Relaxed structures from a DFT study of these cases:
- Hf in place of one Si atom in the top plane of the Si-terminated Mo3Si(110) surface
- Hf in place of one Si atom 3.2 Å below the Si-terminated Mo3Si(110) surface

They can include metastable forms, forms that only their symmetry keeps from distorting, and reference structures, such as a clean host or a free molecule. Many lattices were held, and may come from another functional. Learned potentials proposed many of the starting structures, and made any amorphous part.

A slab (1 Hf, 36 Mo and 15 Si atoms), relaxed in rev-vdW-DF2 with the first 16 atoms held:
52
Lattice="8.4742 0 0 -2.8247 7.9895 0 0 0 23.9" pbc="T T F"
Si 0 0 5.5
Si 4.237 0 5.5
Si -1.412 3.995 5.5
Si 2.825 3.995 5.5
Mo 6.356 1.498 6.365
Mo 0.706 2.497 6.365
Mo 0.706 5.493 6.365
Mo 3.531 6.491 6.365
Mo 2.119 0 7.23
Mo 3.531 1.997 7.23
Mo 4.943 3.995 7.23
Mo -2.119 5.992 7.23
Mo 7.768 0.499 8.095
Mo -0.706 3.495 8.095
Mo 2.119 4.494 8.095
Mo 2.119 7.49 8.095
Si 1.406 1.998 8.934
Si 5.651 1.996 8.932
Si 0.001 5.992 8.932
Si 4.235 5.998 8.934
Mo 3.509 0.516 9.827
Mo 3.552 3.481 9.833
Mo 6.332 4.509 9.827
Mo -2.098 7.475 9.838
Mo 6.349 0.009 10.677
Mo 7.757 2.001 10.677
Mo 0.705 3.994 10.663
Mo 2.119 5.994 10.663
Mo 2.109 1.499 11.555
Mo 4.958 2.486 11.556
Mo 4.939 5.501 11.555
Mo -0.696 6.484 11.555
Si 4.233 0.003 12.406
Si 8.463 0.008 12.408
Si 2.814 4.002 12.388
Si 7.058 3.997 12.406
Mo 0.613 2.545 13.266
Mo 0.797 5.429 13.286
Mo 3.454 6.563 13.266
Mo 6.413 1.457 13.356
Mo 3.51 2.009 14.073
Mo 4.924 4.01 14.073
Mo -2.115 5.99 14.108
Mo -0.704 7.986 14.108
Mo 7.864 0.432 15.085
Mo -0.778 3.582 15.052
Mo 2.232 4.414 15.069
Mo 2.012 7.529 15.051
Si 1.346 2.045 15.653
Si 0.056 5.952 15.666
Si 4.169 6.039 15.652
Hf 5.66 1.99 16.029

A slab (1 Hf, 36 Mo and 15 Si atoms), relaxed in rev-vdW-DF2 with the first 16 atoms held:
52
Lattice="8.4742 0 0 -2.8247 7.9895 0 0 0 23.9" pbc="T T F"
Si 0 0 5.5
Si 4.237 0 5.5
Si -1.412 3.995 5.5
Si 2.825 3.995 5.5
Mo 6.356 1.498 6.365
Mo 0.706 2.497 6.365
Mo 0.706 5.493 6.365
Mo 3.531 6.491 6.365
Mo 2.119 0 7.23
Mo 3.531 1.997 7.23
Mo 4.943 3.995 7.23
Mo -2.119 5.992 7.23
Mo 7.768 0.499 8.095
Mo -0.706 3.495 8.095
Mo 2.119 4.494 8.095
Mo 2.119 7.49 8.095
Si 1.41 1.999 8.94
Si 5.642 2.003 8.921
Si 0.021 5.977 8.925
Si 4.235 5.994 8.94
Mo 3.501 0.504 9.839
Mo 3.556 3.478 9.824
Mo 6.341 4.521 9.839
Mo -2.071 7.457 9.8
Mo 6.322 0.017 10.649
Mo 7.74 2.024 10.648
Mo 0.716 3.988 10.681
Mo 2.128 5.985 10.681
Mo 2.155 1.556 11.571
Mo 4.956 2.487 11.563
Mo 4.901 5.439 11.571
Mo -0.665 6.462 11.556
Si 4.224 0.008 12.439
Si 2.818 3.999 12.444
Si 7.05 4.004 12.439
Hf -2.815 7.983 12.509
Mo 0.645 2.627 13.315
Mo 0.777 5.442 13.331
Mo 3.388 6.506 13.315
Mo 6.372 1.486 13.362
Mo 3.51 2.014 14.161
Mo 4.92 4.009 14.161
Mo -2.082 5.949 14.241
Mo -0.653 7.969 14.241
Mo -0.796 3.536 15.137
Mo 2.051 7.562 15.137
Mo 7.756 0.508 15.244
Mo 2.173 4.456 15.177
Si 1.328 2.049 15.698
Si 5.656 1.993 15.746
Si 0.102 5.92 15.741
Si 4.16 6.055 15.699
